Relaxed structures from a DFT study of Pd on Ga's site in Ga2O3 (C2/m)

They can include metastable forms and reference structures, such as a clean host or a free molecule. Learned potentials proposed many of the starting structures, and made any amorphous part.

A periodic cell (Ga67O102Pd, charge +1), relaxed in HSE06:
170
Lattice="-3.3664 -4.563 -11.2802 -1.3865 -12.168 5.6401 -10.8923 6.084 -5.6401" pbc="T T T"
Ga -13.558 1.518 -15.268
O -13.104 -4.566 -13.488
O -13.101 -1.524 -13.488
O -13.093 1.517 -13.489
Ga -10.204 -3.046 -12.942
Ga -10.201 -0.008 -12.947
O -9.213 -4.566 -12.653
O -9.215 -1.525 -12.651
Ga -13.444 -6.084 -12.329
Ga -13.439 -3.047 -12.332
Ga -13.444 -0.013 -12.331
O -11.552 -6.088 -11.644
O -5.406 -4.563 -11.645
O -11.55 -3.044 -11.645
O -11.55 0.006 -11.648
O -13.606 -7.61 -10.916
O -7.461 -6.084 -10.911
O -13.601 -4.566 -10.92
O -7.464 -3.045 -10.917
O -13.599 -1.519 -10.919
Ga -11.708 -10.651 -10.24
Ga -11.71 -7.609 -10.248
Ga -5.572 -6.082 -10.227
Ga -11.712 -4.568 -10.24
Ga -5.572 -3.039 -10.232
Ga -11.714 -1.539 -10.234
Ga -11.709 1.471 -10.242
O -9.8 -7.607 -9.901
O -3.655 -6.084 -9.914
O -9.801 -4.568 -9.907
O -9.802 -1.526 -9.91
O -9.804 1.513 -9.912
Ga -8.806 -9.127 -9.62
Ga -8.808 -6.087 -9.619
Ga -8.812 -3.047 -9.621
Ga -8.809 -0.01 -9.621
O -12.049 -12.169 -9.079
O -12.056 -9.126 -9.077
O -5.909 -7.602 -9.073
O -12.058 -6.092 -9.077
O -5.91 -4.56 -9.076
O -12.055 -3.051 -9.076
O -5.915 -1.52 -9.077
O -12.059 -0.01 -9.073
O -12.041 3.045 -9.095
O -8.354 -12.169 -7.843
O -8.364 -9.127 -7.84
O -8.365 -6.085 -7.839
O -8.359 -3.044 -7.844
O -8.356 -0.002 -7.845
Ga -5.456 -13.685 -7.292
Ga -5.452 -10.644 -7.295
Ga -11.56 -9.127 -7.323
Ga -5.448 -7.605 -7.298
Ga -11.563 -6.089 -7.323
Ga -5.464 -4.567 -7.299
Ga -11.594 -3.041 -7.304
Ga -5.474 -1.52 -7.302
Ga -11.597 -0.003 -7.295
Ga -11.584 3.051 -7.286
O -4.467 -12.167 -7.006
O -10.609 -10.651 -7
O -4.461 -9.125 -7.009
O -10.607 -7.607 -6.978
O -4.462 -6.08 -7.013
O -10.613 -4.564 -6.999
O -4.478 -3.039 -7.006
O -10.61 -1.522 -7.01
O -10.61 1.524 -7.033
O -10.594 4.563 -7.023
Ga -8.687 -13.691 -6.687
Ga -8.684 -10.652 -6.684
Ga -8.677 -7.606 -6.68
Ga -8.69 -4.561 -6.683
Ga -2.584 -3.069 -6.719
Ga -8.696 -1.522 -6.686
Ga -8.691 1.516 -6.682
O -6.798 -13.689 -5.998
O -6.797 -10.645 -6
O -12.936 -9.114 -6
O -6.795 -7.604 -6.002
O -12.938 -6.098 -5.999
O -6.802 -4.565 -6.001
O -6.806 -1.522 -6.001
O -6.8 1.519 -6.001
O -8.852 -12.168 -5.276
O -8.853 -9.124 -5.271
O -8.854 -6.086 -5.27
O -2.704 -4.551 -5.282
O -8.857 -3.044 -5.274
O -2.706 -1.523 -5.255
O -8.857 0.001 -5.278
O -8.851 3.042 -5.281
Pd -13.1 -7.606 -4.68
Ga -6.96 -12.166 -4.592
Ga -6.955 -9.125 -4.59
Ga -6.955 -6.084 -4.589
Ga -6.965 -3.042 -4.592
Ga -6.965 0 -4.593
Ga -6.958 3.039 -4.594
O -5.041 -15.211 -4.264
O -5.043 -12.167 -4.256
O -5.04 -9.124 -4.266
O -5.039 -6.081 -4.272
O -11.194 -4.559 -4.27
O -5.041 -3.041 -4.276
O -11.193 -1.519 -4.268
O -5.041 -0.002 -4.275
O -11.184 1.523 -4.277
O -11.176 -7.607 -4.233
Ga -4.055 -13.688 -3.978
Ga -4.053 -10.644 -3.988
Ga -10.184 -9.151 -3.972
Ga -4.052 -7.603 -3.981
Ga -10.186 -6.062 -3.972
Ga -4.054 -4.562 -3.981
Ga -10.2 -3.035 -3.979
Ga -10.2 0.001 -3.98
Ga -10.193 3.041 -3.982
Ga -4.082 -1.521 -3.94
O -7.299 -10.645 -3.435
O -7.291 -7.604 -3.434
O -7.294 -4.562 -3.434
O -7.291 -1.522 -3.435
O -7.295 1.519 -3.436
O -3.614 -13.69 -2.187
O -3.586 -10.643 -2.207
O -9.735 -9.131 -2.202
O -3.593 -7.601 -2.205
O -9.735 -6.083 -2.202
O -3.583 -4.555 -2.208
O -9.743 -3.044 -2.205
O -3.58 -1.52 -2.191
O -3.586 1.516 -2.207
Ga -6.85 -10.641 -1.66
Ga -6.83 -7.602 -1.66
Ga -6.835 -4.561 -1.659
Ga -6.84 -1.522 -1.658
O -5.865 -12.17 -1.365
O -5.848 -9.129 -1.371
O -5.844 -6.08 -1.37
O -11.996 -4.567 -1.388
O -5.846 -3.04 -1.371
Ga -3.972 -12.141 -1.079
Ga -3.939 -9.113 -1.049
Ga -10.062 -7.608 -1.045
Ga -3.932 -6.078 -1.049
Ga -10.075 -4.562 -1.044
Ga -3.935 -3.043 -1.035
Ga -3.937 0.004 -1.035
O -2.048 -9.134 -0.364
O -8.178 -7.605 -0.366
O -2.047 -6.083 -0.36
O -8.182 -4.563 -0.364
O -2.04 -3.038 -0.365
O -4.093 -10.661 0.36
O -4.096 -7.607 0.364
O -10.235 -6.084 0.358
O -4.095 -4.559 0.364
Ga -2.207 -10.599 1.041
Ga -2.213 -7.588 1.053
Ga -2.206 -4.559 1.052
O -6.428 -9.128 1.368
O -6.43 -6.084 1.374
Ga -5.443 -10.647 1.661
Ga -5.443 -7.606 1.661
O -2.537 -12.173 2.186
O -2.554 -9.118 2.211
O -2.549 -6.076 2.211
Ga -2.079 -12.177 3.994

A periodic cell (Ga67O102Pd, net moment 1 μB), relaxed in HSE06:
170
Lattice="-3.3664 -4.563 -11.2802 -1.3865 -12.168 5.6401 -10.8923 6.084 -5.6401" pbc="T T T"
Ga -13.564 1.518 -15.264
O -13.102 -4.564 -13.49
O -13.103 -1.523 -13.482
O -13.102 1.513 -13.489
Ga -10.199 -3.041 -12.94
Ga -10.208 0.001 -12.933
O -9.211 -4.561 -12.651
O -9.216 -1.519 -12.647
Ga -13.443 -6.084 -12.335
Ga -13.445 -3.046 -12.331
Ga -13.446 -0.008 -12.32
O -11.551 -6.084 -11.654
O -5.404 -4.565 -11.649
O -11.548 -3.048 -11.647
O -11.552 -0.012 -11.635
O -13.605 -7.606 -10.921
O -7.462 -6.083 -10.913
O -13.606 -4.564 -10.93
O -7.458 -3.045 -10.918
O -13.607 -1.533 -10.918
Ga -11.717 -10.649 -10.231
Ga -11.711 -7.608 -10.245
Ga -5.573 -6.088 -10.231
Ga -11.709 -4.568 -10.248
Ga -5.566 -3.043 -10.24
Ga -11.71 -1.546 -10.235
Ga -11.725 1.471 -10.203
O -9.8 -7.605 -9.902
O -3.658 -6.087 -9.912
O -9.792 -4.567 -9.914
O -9.792 -1.534 -9.909
O -9.799 1.504 -9.897
Ga -8.813 -9.126 -9.615
Ga -8.806 -6.087 -9.62
Ga -8.8 -3.05 -9.619
Ga -8.805 -0.014 -9.616
O -12.053 -12.166 -9.068
O -12.052 -9.123 -9.073
O -5.918 -7.605 -9.067
O -12.045 -6.086 -9.096
O -5.904 -4.563 -9.078
O -12.049 -3.06 -9.079
O -5.903 -1.522 -9.081
O -12.055 -0.053 -9.063
O -12.149 2.871 -8.998
O -8.355 -12.165 -7.845
O -8.37 -9.121 -7.836
O -8.357 -6.087 -7.842
O -8.329 -3.042 -7.848
O -8.336 -0.008 -7.843
Ga -5.455 -10.652 -7.302
Ga -11.584 -9.121 -7.303
Ga -5.458 -7.61 -7.295
Ga -11.574 -6.056 -7.33
Ga -5.451 -4.567 -7.302
Ga -11.588 -3.038 -7.305
Ga -5.452 -1.519 -7.305
Ga -11.587 -0.011 -7.292
Ga -11.592 3.008 -7.279
O -4.466 -12.173 -7.016
O -10.609 -10.645 -7.001
O -4.468 -9.131 -7.015
O -10.625 -7.591 -6.982
O -4.467 -6.09 -7.015
O -10.579 -4.546 -7.025
O -4.465 -3.042 -7.013
O -10.591 -1.527 -7.009
O -10.586 1.497 -6.98
O -10.611 4.544 -7.025
Ga -8.686 -13.688 -6.689
Ga -8.691 -10.648 -6.683
Ga -8.697 -7.601 -6.677
Ga -8.677 -4.558 -6.687
Ga -2.561 -3.059 -6.703
Ga -8.678 -1.526 -6.685
Ga -8.679 1.508 -6.676
O -12.954 -5.917 -6.106
O -6.795 -13.691 -6.011
O -6.801 -10.648 -6.006
O -12.945 -9.17 -6.001
O -6.805 -7.605 -6.002
O -6.793 -4.564 -6.003
O -6.787 -1.522 -6.003
O -6.791 1.517 -5.998
O -8.85 -12.171 -5.276
O -8.857 -9.129 -5.27
O -8.85 -6.081 -5.273
O -2.723 -4.584 -5.289
O -8.84 -3.038 -5.276
O -2.719 -1.513 -5.284
O -8.84 -0.005 -5.271
O -8.85 3.042 -5.269
Pd -13.101 -7.613 -4.658
Ga -6.959 -12.168 -4.599
Ga -6.967 -9.121 -4.593
Ga -6.958 -6.081 -4.591
Ga -6.95 -3.039 -4.593
Ga -6.95 0 -4.592
Ga -6.961 3.044 -4.588
O -5.041 -15.209 -4.267
O -5.044 -12.169 -4.277
O -5.056 -9.113 -4.289
O -5.046 -6.078 -4.272
O -11.176 -4.556 -4.281
O -5.033 -3.038 -4.27
O -11.181 -1.516 -4.273
O -5.034 0 -4.268
O -11.186 1.522 -4.26
O -11.156 -7.613 -4.208
Ga -4.053 -13.687 -3.982
Ga -4.071 -10.635 -4.01
Ga -10.188 -9.152 -3.962
Ga -4.061 -7.6 -3.983
Ga -10.188 -6.07 -3.972
Ga -4.048 -4.562 -3.974
Ga -10.191 -3.035 -3.986
Ga -4.053 -1.519 -3.959
Ga -10.192 0.003 -3.984
Ga -10.196 3.041 -3.976
O -7.295 -10.647 -3.438
O -7.306 -7.6 -3.435
O -7.293 -4.557 -3.435
O -7.285 -1.52 -3.436
O -7.292 1.52 -3.433
O -3.596 -13.689 -2.202
O -3.636 -10.611 -2.237
O -9.725 -9.139 -2.19
O -3.614 -7.596 -2.207
O -9.735 -6.083 -2.196
O -3.628 -4.569 -2.192
O -9.74 -3.043 -2.208
O -3.59 -1.52 -2.193
O -3.597 1.523 -2.208
Ga -6.84 -10.644 -1.662
Ga -6.854 -7.599 -1.659
Ga -6.838 -4.557 -1.658
Ga -6.834 -1.517 -1.66
O -5.849 -12.166 -1.375
O -5.866 -9.117 -1.371
O -5.864 -6.083 -1.363
O -11.992 -4.571 -1.377
O -5.85 -3.037 -1.364
Ga -3.932 -12.129 -1.088
Ga -3.95 -9.11 -1.054
Ga -10.081 -7.612 -1.045
Ga -3.947 -6.083 -1.04
Ga -10.078 -4.562 -1.045
Ga -3.934 -3.045 -1.039
Ga -3.93 0.004 -1.042
O -2.047 -9.092 -0.377
O -8.192 -7.603 -0.357
O -2.047 -6.079 -0.363
O -8.186 -4.559 -0.362
O -2.047 -3.048 -0.343
O -4.113 -10.62 0.347
O -4.106 -7.595 0.363
O -10.241 -6.085 0.364
O -4.103 -4.563 0.373
Ga -2.2 -10.616 1.004
Ga -2.206 -7.593 1.039
Ga -2.21 -4.56 1.053
O -6.436 -9.122 1.376
O -6.438 -6.082 1.378
Ga -5.438 -10.64 1.655
Ga -5.448 -7.602 1.66
O -2.552 -12.119 2.191
O -2.54 -9.117 2.192
O -2.55 -6.082 2.205
Ga -2.082 -12.182 3.97
Ga -2.086 -9.133 3.968

A periodic cell (Ga67O102Pd, charge -1, net moment 2 μB), relaxed in HSE06:
170
Lattice="-3.3664 -4.563 -11.2802 -1.3865 -12.168 5.6401 -10.8923 6.084 -5.6401" pbc="T T T"
Ga -13.555 1.517 -15.259
O -13.098 -4.568 -13.495
O -13.108 -1.524 -13.488
O -13.096 1.52 -13.484
Ga -10.21 -3.05 -12.943
Ga -10.21 -0.009 -12.943
O -9.214 -4.565 -12.661
O -9.226 -1.531 -12.648
Ga -13.438 -6.09 -12.336
Ga -13.45 -3.048 -12.334
Ga -13.447 -0.002 -12.327
O -11.549 -6.09 -11.66
O -11.561 -3.041 -11.655
O -5.404 -4.561 -11.646
O -11.559 -0.009 -11.647
O -13.596 -7.61 -10.929
O -7.46 -6.08 -10.923
O -13.608 -4.56 -10.931
O -7.465 -3.05 -10.908
O -13.613 -1.521 -10.921
Ga -11.721 -4.554 -10.253
Ga -11.721 -10.661 -10.247
Ga -11.706 -7.608 -10.229
Ga -5.572 -6.082 -10.224
Ga -5.555 -3.036 -10.239
Ga -11.722 -1.517 -10.239
Ga -11.721 1.522 -10.235
O -9.79 -7.606 -9.89
O -3.651 -6.086 -9.916
O -9.816 -4.55 -9.947
O -9.809 -1.521 -9.913
O -9.817 1.509 -9.902
Ga -8.811 -9.147 -9.617
Ga -8.812 -6.065 -9.621
Ga -8.818 -3.044 -9.616
Ga -8.812 -0.004 -9.625
O -12.063 -12.18 -9.077
O -12.091 -9.15 -9.11
O -5.895 -7.604 -9.068
O -12.091 -6.062 -9.113
O -5.867 -4.548 -9.087
O -12.064 -3.034 -9.083
O -5.891 -1.521 -9.075
O -12.067 0.001 -9.078
O -12.046 3.048 -9.074
O -8.235 -9.313 -7.919
O -8.236 -5.9 -7.923
O -8.361 -12.21 -7.836
O -8.36 -3.002 -7.846
O -8.357 0.01 -7.848
Ga -5.448 -13.692 -7.299
Ga -5.459 -10.654 -7.301
Ga -11.645 -9.147 -7.327
Ga -5.446 -7.606 -7.286
Ga -11.644 -6.064 -7.329
Ga -5.457 -4.56 -7.303
Ga -11.597 -3.035 -7.308
Ga -5.446 -1.519 -7.299
Ga -11.602 0.004 -7.306
Ga -11.597 3.042 -7.298
O -10.761 -7.605 -7.096
O -4.456 -12.174 -7.019
O -10.623 -10.651 -7.022
O -4.458 -9.138 -7.026
O -4.456 -6.075 -7.024
O -10.622 -4.56 -7.028
O -4.457 -3.038 -7.014
O -10.613 -1.512 -7.017
O -10.611 1.521 -7.012
O -10.606 4.56 -7.014
Ga -8.694 -13.704 -6.67
Ga -8.687 -10.668 -6.682
Pd -8.682 -7.606 -6.664
Ga -8.686 -4.543 -6.688
Ga -2.555 -3.045 -6.678
Ga -8.693 -1.506 -6.684
Ga -8.694 1.523 -6.686
O -6.786 -13.706 -5.999
O -6.766 -10.693 -5.984
O -12.959 -9.147 -5.992
O -12.956 -6.062 -5.991
O -6.767 -4.52 -5.991
O -6.789 -1.502 -6.006
O -6.795 1.522 -6.002
O -6.648 -7.607 -5.889
O -8.849 -12.206 -5.27
O -2.719 -4.566 -5.274
O -8.846 -3.007 -5.282
O -2.706 -1.517 -5.271
O -8.852 0.007 -5.28
O -8.853 3.035 -5.276
O -8.821 -9.296 -5.205
O -8.821 -5.917 -5.209
Ga -6.941 -12.167 -4.593
Ga -6.949 -9.131 -4.582
Ga -13.081 -7.605 -4.602
Ga -6.952 -6.08 -4.584
Ga -6.946 -3.042 -4.601
Ga -6.954 -0.002 -4.599
Ga -6.964 3.037 -4.594
O -5.023 -15.209 -4.271
O -5.02 -12.181 -4.26
O -11.158 -7.608 -4.29
O -11.198 -4.555 -4.265
O -5.029 -3.026 -4.264
O -11.18 -1.526 -4.28
O -5.04 0.006 -4.264
O -11.183 1.519 -4.277
O -5.028 -9.14 -4.234
O -5.033 -6.072 -4.236
Ga -4.03 -13.695 -3.975
Ga -4.041 -10.656 -3.972
Ga -10.193 -9.146 -3.983
Ga -4.061 -7.604 -3.978
Ga -10.191 -6.07 -3.985
Ga -4.054 -4.552 -3.97
Ga -10.19 -3.046 -3.992
Ga -4.044 -1.51 -3.974
Ga -10.201 -0.003 -3.986
Ga -10.198 3.039 -3.982
O -7.255 -10.666 -3.414
O -7.32 -7.606 -3.414
O -7.257 -4.542 -3.421
O -7.288 -1.519 -3.441
O -7.3 1.515 -3.438
O -3.582 -13.692 -2.196
O -3.591 -10.649 -2.192
O -9.754 -9.129 -2.2
O -3.596 -7.602 -2.199
O -9.749 -6.085 -2.204
O -3.587 -4.553 -2.198
O -9.735 -3.047 -2.216
O -3.587 -1.518 -2.201
O -3.598 1.513 -2.196
Ga -6.838 -7.602 -1.654
Ga -6.823 -4.557 -1.651
Ga -6.835 -1.523 -1.667
Ga -6.824 -10.648 -1.645
O -5.84 -12.172 -1.353
O -5.847 -9.121 -1.353
O -5.844 -6.084 -1.366
O -11.986 -4.565 -1.373
O -5.841 -3.034 -1.356
Ga -10.08 -7.606 -1.052
Ga -10.07 -4.563 -1.052
Ga -3.935 -12.169 -1.033
Ga -3.936 -9.12 -1.04
Ga -3.933 -6.079 -1.043
Ga -3.929 -3.038 -1.036
Ga -3.932 -0.005 -1.037
O -2.048 -9.117 -0.364
O -8.191 -7.613 -0.366
O -2.047 -6.083 -0.367
O -8.18 -4.563 -0.373
O -2.04 -3.039 -0.356
O -4.104 -10.635 0.376
O -4.1 -7.601 0.374
O -10.242 -6.097 0.353
O -4.096 -4.561 0.358
Ga -2.212 -10.646 1.05
Ga -2.203 -7.61 1.043
Ga -2.212 -4.564 1.057
O -6.45 -6.099 1.342
O -6.439 -9.125 1.376
Ga -5.445 -10.639 1.671
Ga -5.448 -7.602 1.672
O -2.536 -12.175 2.206
O -2.546 -9.127 2.208
O -2.508 -6.098 2.196
Ga -2.083 -12.169 3.98

A periodic cell (Ga67O102Pd, charge +1), relaxed in DD-r2SCAN (26.5% exact exchange):
170
Lattice="-3.3153 -4.5262 -11.2031 -1.3831 -12.0698 5.6015 -10.7797 6.0349 -5.6015" pbc="T T T"
Ga -13.398 1.506 -15.163
O -12.948 -4.529 -13.396
O -12.945 -1.511 -13.396
O -12.937 1.504 -13.397
Ga -10.089 -3.022 -12.853
Ga -10.087 -0.008 -12.859
O -9.101 -4.529 -12.57
O -9.103 -1.514 -12.568
Ga -13.293 -6.035 -12.244
Ga -13.289 -3.022 -12.247
Ga -13.293 -0.013 -12.246
O -11.419 -6.039 -11.56
O -5.332 -4.526 -11.561
O -11.417 -3.02 -11.562
O -11.417 0.005 -11.564
O -13.461 -7.548 -10.845
O -7.374 -6.034 -10.841
O -13.455 -4.529 -10.849
O -7.376 -3.02 -10.846
O -13.454 -1.506 -10.848
Ga -11.581 -10.564 -10.17
Ga -11.583 -7.547 -10.177
Ga -5.503 -6.033 -10.157
Ga -11.585 -4.531 -10.17
Ga -5.502 -3.014 -10.162
Ga -11.586 -1.526 -10.164
Ga -11.581 1.459 -10.172
O -9.692 -7.545 -9.83
O -3.605 -6.035 -9.844
O -9.693 -4.531 -9.837
O -9.694 -1.513 -9.84
O -9.695 1.502 -9.841
Ga -8.701 -9.053 -9.554
Ga -8.703 -6.037 -9.554
Ga -8.706 -3.022 -9.555
Ga -8.703 -0.009 -9.554
O -11.927 -12.07 -9.016
O -11.934 -9.052 -9.015
O -5.846 -7.54 -9.01
O -11.936 -6.043 -9.014
O -5.846 -4.523 -9.013
O -11.933 -3.026 -9.013
O -5.85 -1.507 -9.014
O -11.935 -0.01 -9.01
O -11.917 3.019 -9.03
O -8.252 -12.071 -7.79
O -8.263 -9.052 -7.787
O -8.264 -6.036 -7.786
O -8.257 -3.019 -7.791
O -8.254 -0.001 -7.792
Ga -11.444 -9.054 -7.273
Ga -11.447 -6.039 -7.273
Ga -11.476 -3.016 -7.254
Ga -5.414 -1.507 -7.253
Ga -5.395 -13.574 -7.243
Ga -5.392 -10.558 -7.246
Ga -5.388 -7.543 -7.248
Ga -5.404 -4.53 -7.25
Ga -11.479 -0.003 -7.246
Ga -11.466 3.026 -7.235
O -4.409 -12.068 -6.961
O -10.493 -10.566 -6.955
O -4.404 -9.051 -6.964
O -4.404 -6.03 -6.967
O -10.497 -4.527 -6.954
O -4.421 -3.014 -6.961
O -10.494 -1.51 -6.964
O -10.494 1.511 -6.986
O -10.479 4.527 -6.979
O -10.494 -7.545 -6.932
Ga -2.545 -3.044 -6.672
Ga -8.59 -13.581 -6.641
Ga -8.589 -10.566 -6.638
Ga -8.583 -7.545 -6.634
Ga -8.594 -4.524 -6.637
Ga -8.599 -1.51 -6.64
Ga -8.595 1.504 -6.636
O -6.719 -13.579 -5.954
O -6.719 -10.559 -5.955
O -12.799 -9.044 -5.957
O -6.717 -7.542 -5.958
O -12.801 -6.045 -5.956
O -6.724 -4.528 -5.957
O -6.729 -1.51 -5.956
O -6.723 1.507 -5.956
O -8.761 -12.069 -5.244
O -8.761 -9.05 -5.24
O -8.763 -6.036 -5.239
O -2.671 -4.513 -5.249
O -8.766 -3.019 -5.242
O -2.678 -1.51 -5.223
O -8.767 0.001 -5.246
O -8.76 3.018 -5.248
Ga -6.887 -12.067 -4.561
Ga -6.882 -9.051 -4.56
Pd -12.969 -7.545 -4.645
Ga -6.883 -6.035 -4.559
Ga -6.893 -3.018 -4.561
Ga -6.893 0 -4.562
Ga -6.885 3.015 -4.563
O -4.987 -15.088 -4.231
O -4.989 -12.069 -4.223
O -4.987 -9.05 -4.234
O -11.06 -7.545 -4.198
O -4.985 -6.032 -4.24
O -11.082 -4.523 -4.237
O -4.989 -3.017 -4.243
O -11.081 -1.506 -4.237
O -4.99 -0.001 -4.243
O -11.073 1.511 -4.244
Ga -4.002 -10.558 -3.96
Ga -4.002 -7.541 -3.954
Ga -4.004 -4.525 -3.953
Ga -10.092 -3.01 -3.951
Ga -10.092 0.001 -3.953
Ga -10.085 3.017 -3.954
Ga -4.003 -13.578 -3.949
Ga -10.072 -9.077 -3.944
Ga -10.074 -6.012 -3.943
Ga -4.035 -1.508 -3.914
O -7.232 -10.559 -3.411
O -7.225 -7.542 -3.41
O -7.228 -4.526 -3.41
O -7.225 -1.509 -3.411
O -7.228 1.507 -3.412
O -3.566 -13.579 -2.172
O -3.54 -10.556 -2.193
O -9.628 -9.057 -2.186
O -3.546 -7.539 -2.191
O -9.629 -6.033 -2.187
O -3.536 -4.518 -2.194
O -9.638 -3.019 -2.19
O -3.533 -1.507 -2.178
O -3.539 1.503 -2.193
Ga -6.787 -10.555 -1.649
Ga -6.767 -7.541 -1.649
Ga -6.772 -4.524 -1.649
Ga -6.777 -1.509 -1.647
O -5.805 -12.071 -1.358
O -5.787 -9.055 -1.365
O -5.783 -6.031 -1.364
O -11.876 -4.529 -1.38
O -5.785 -3.015 -1.366
Ga -3.929 -12.043 -1.071
Ga -3.898 -9.039 -1.042
Ga -9.963 -7.546 -1.038
Ga -3.891 -6.028 -1.042
Ga -9.975 -4.524 -1.036
Ga -3.894 -3.018 -1.029
Ga -3.895 0.004 -1.028
O -2.024 -9.059 -0.358
O -8.097 -7.544 -0.359
O -2.023 -6.033 -0.354
O -8.1 -4.525 -0.357
O -2.017 -3.013 -0.358
O -4.056 -10.575 0.355
O -4.06 -7.545 0.358
O -10.141 -6.035 0.353
O -4.059 -4.521 0.357
Ga -2.188 -10.512 1.033
Ga -2.195 -7.527 1.045
Ga -2.188 -4.522 1.045
O -6.371 -9.054 1.362
O -6.374 -6.034 1.367
Ga -5.39 -10.56 1.649
Ga -5.389 -7.543 1.65
O -2.522 -12.073 2.173
O -2.54 -9.044 2.197
O -2.536 -6.027 2.196
Ga -2.069 -12.077 3.968

A periodic cell (Ga67O102Pd, net moment 1 μB), relaxed in DD-r2SCAN (26.5% exact exchange):
170
Lattice="-3.3153 -4.5262 -11.2031 -1.3831 -12.0698 5.6015 -10.7797 6.0349 -5.6015" pbc="T T T"
Ga -13.405 1.505 -15.159
O -12.946 -4.527 -13.397
O -12.947 -1.512 -13.391
O -12.948 1.499 -13.398
Ga -10.085 -3.017 -12.851
Ga -10.094 0 -12.845
O -9.1 -4.525 -12.567
O -9.104 -1.507 -12.563
Ga -13.293 -6.035 -12.249
Ga -13.294 -3.022 -12.246
Ga -13.296 -0.009 -12.236
O -11.419 -6.035 -11.569
O -5.33 -4.528 -11.563
O -11.416 -3.024 -11.563
O -11.419 -0.014 -11.553
O -13.461 -4.528 -10.858
O -13.459 -7.545 -10.848
O -7.375 -6.034 -10.842
O -7.37 -3.02 -10.846
O -13.461 -1.521 -10.847
Ga -11.59 -10.563 -10.162
Ga -11.584 -7.547 -10.174
Ga -5.504 -6.039 -10.161
Ga -11.582 -4.532 -10.177
Ga -5.497 -3.018 -10.169
Ga -11.583 -1.534 -10.166
Ga -11.597 1.459 -10.136
O -9.692 -7.544 -9.831
O -3.608 -6.038 -9.842
O -9.685 -4.53 -9.843
O -9.684 -1.522 -9.838
O -9.691 1.493 -9.826
Ga -8.701 -6.038 -9.553
Ga -8.695 -3.026 -9.552
Ga -8.708 -9.053 -9.549
Ga -8.7 -0.014 -9.549
O -11.931 -12.068 -9.006
O -11.93 -9.05 -9.01
O -5.855 -7.543 -9.005
O -11.923 -6.037 -9.032
O -5.841 -4.526 -9.014
O -11.927 -3.035 -9.016
O -5.84 -1.509 -9.017
O -11.933 -0.053 -9.001
O -12.025 2.845 -8.936
O -8.253 -12.067 -7.791
O -8.269 -9.048 -7.783
O -8.257 -6.038 -7.788
O -8.228 -3.017 -7.793
O -8.235 -0.008 -7.789
Ga -5.395 -10.566 -7.252
Ga -11.466 -9.05 -7.253
Ga -11.455 -6.007 -7.279
Ga -5.391 -4.53 -7.252
Ga -11.471 -3.013 -7.255
Ga -5.392 -1.507 -7.254
Ga -5.398 -7.549 -7.245
Ga -11.47 -0.01 -7.243
Ga -11.474 2.984 -7.229
O -4.409 -12.074 -6.97
O -10.492 -10.56 -6.956
O -4.41 -9.057 -6.969
O -4.41 -6.041 -6.97
O -10.464 -4.509 -6.979
O -4.408 -3.018 -6.967
O -10.476 -1.514 -6.963
O -10.496 4.508 -6.981
O -10.511 -7.531 -6.934
O -10.472 1.485 -6.935
Ga -2.522 -3.036 -6.656
Ga -8.59 -13.578 -6.642
Ga -8.595 -10.563 -6.637
Ga -8.601 -7.54 -6.63
Ga -8.581 -4.521 -6.64
Ga -8.583 -1.513 -6.638
Ga -8.583 1.496 -6.629
O -12.818 -5.868 -6.059
O -6.717 -13.58 -5.965
O -6.723 -10.562 -5.961
O -12.808 -9.103 -5.959
O -6.728 -7.543 -5.957
O -6.715 -4.527 -5.958
O -6.71 -1.51 -5.957
O -6.713 1.504 -5.952
O -2.69 -4.548 -5.257
O -2.69 -1.501 -5.251
O -8.759 -12.073 -5.242
O -8.765 -9.056 -5.238
O -8.759 -6.031 -5.241
O -8.749 -3.013 -5.243
O -8.749 -0.005 -5.238
O -8.759 3.017 -5.237
Ga -6.886 -12.07 -4.567
Ga -6.893 -9.048 -4.562
Pd -12.97 -7.551 -4.623
Ga -6.884 -6.032 -4.56
Ga -6.878 -3.015 -4.562
Ga -6.878 0 -4.56
Ga -6.888 3.019 -4.557
O -5.002 -9.039 -4.257
O -4.987 -15.086 -4.234
O -4.99 -12.071 -4.243
O -11.04 -7.551 -4.173
O -4.992 -6.029 -4.24
O -11.064 -4.519 -4.248
O -4.98 -3.015 -4.237
O -11.07 -1.503 -4.24
O -4.982 0.001 -4.234
O -11.075 1.51 -4.228
Ga -4.002 -13.576 -3.952
Ga -4.02 -10.549 -3.982
Ga -4.009 -7.538 -3.955
Ga -10.082 -3.01 -3.957
Ga -10.084 0.003 -3.956
Ga -10.077 -9.08 -3.933
Ga -10.076 -6.019 -3.942
Ga -3.996 -4.525 -3.946
Ga -4.005 -1.507 -3.931
Ga -10.087 3.016 -3.949
O -7.227 -10.561 -3.414
O -7.239 -7.539 -3.412
O -7.226 -4.521 -3.41
O -7.218 -1.508 -3.411
O -7.226 1.508 -3.409
O -3.549 -13.579 -2.185
O -3.59 -10.525 -2.222
O -9.619 -9.065 -2.175
O -3.567 -7.534 -2.192
O -9.629 -6.034 -2.18
O -3.583 -4.532 -2.177
O -9.635 -3.019 -2.193
O -3.542 -1.508 -2.178
O -3.551 1.511 -2.192
Ga -6.776 -10.558 -1.65
Ga -6.791 -7.538 -1.648
Ga -6.775 -4.521 -1.647
Ga -6.771 -1.505 -1.648
O -5.789 -12.068 -1.368
O -5.806 -9.043 -1.364
O -5.804 -6.034 -1.355
O -11.873 -4.533 -1.368
O -5.79 -3.013 -1.356
Ga -3.891 -12.031 -1.079
Ga -3.909 -9.036 -1.045
Ga -9.981 -7.55 -1.037
Ga -3.907 -6.034 -1.032
Ga -9.978 -4.525 -1.036
Ga -3.893 -3.02 -1.031
Ga -3.889 0.004 -1.034
O -2.024 -9.017 -0.37
O -8.111 -7.542 -0.35
O -2.024 -6.029 -0.356
O -8.104 -4.522 -0.355
O -2.024 -3.023 -0.337
O -4.077 -10.534 0.342
O -4.07 -7.533 0.357
O -10.147 -6.037 0.358
O -4.067 -4.526 0.367
Ga -2.182 -10.528 0.998
Ga -2.189 -7.531 1.032
Ga -2.192 -4.523 1.045
O -6.379 -9.049 1.37
O -6.381 -6.033 1.372
Ga -5.384 -10.554 1.646
Ga -5.393 -7.541 1.65
O -2.54 -12.015 2.18
O -2.527 -9.042 2.179
O -2.537 -6.032 2.191
Ga -2.074 -12.081 3.945
Ga -2.077 -9.058 3.942
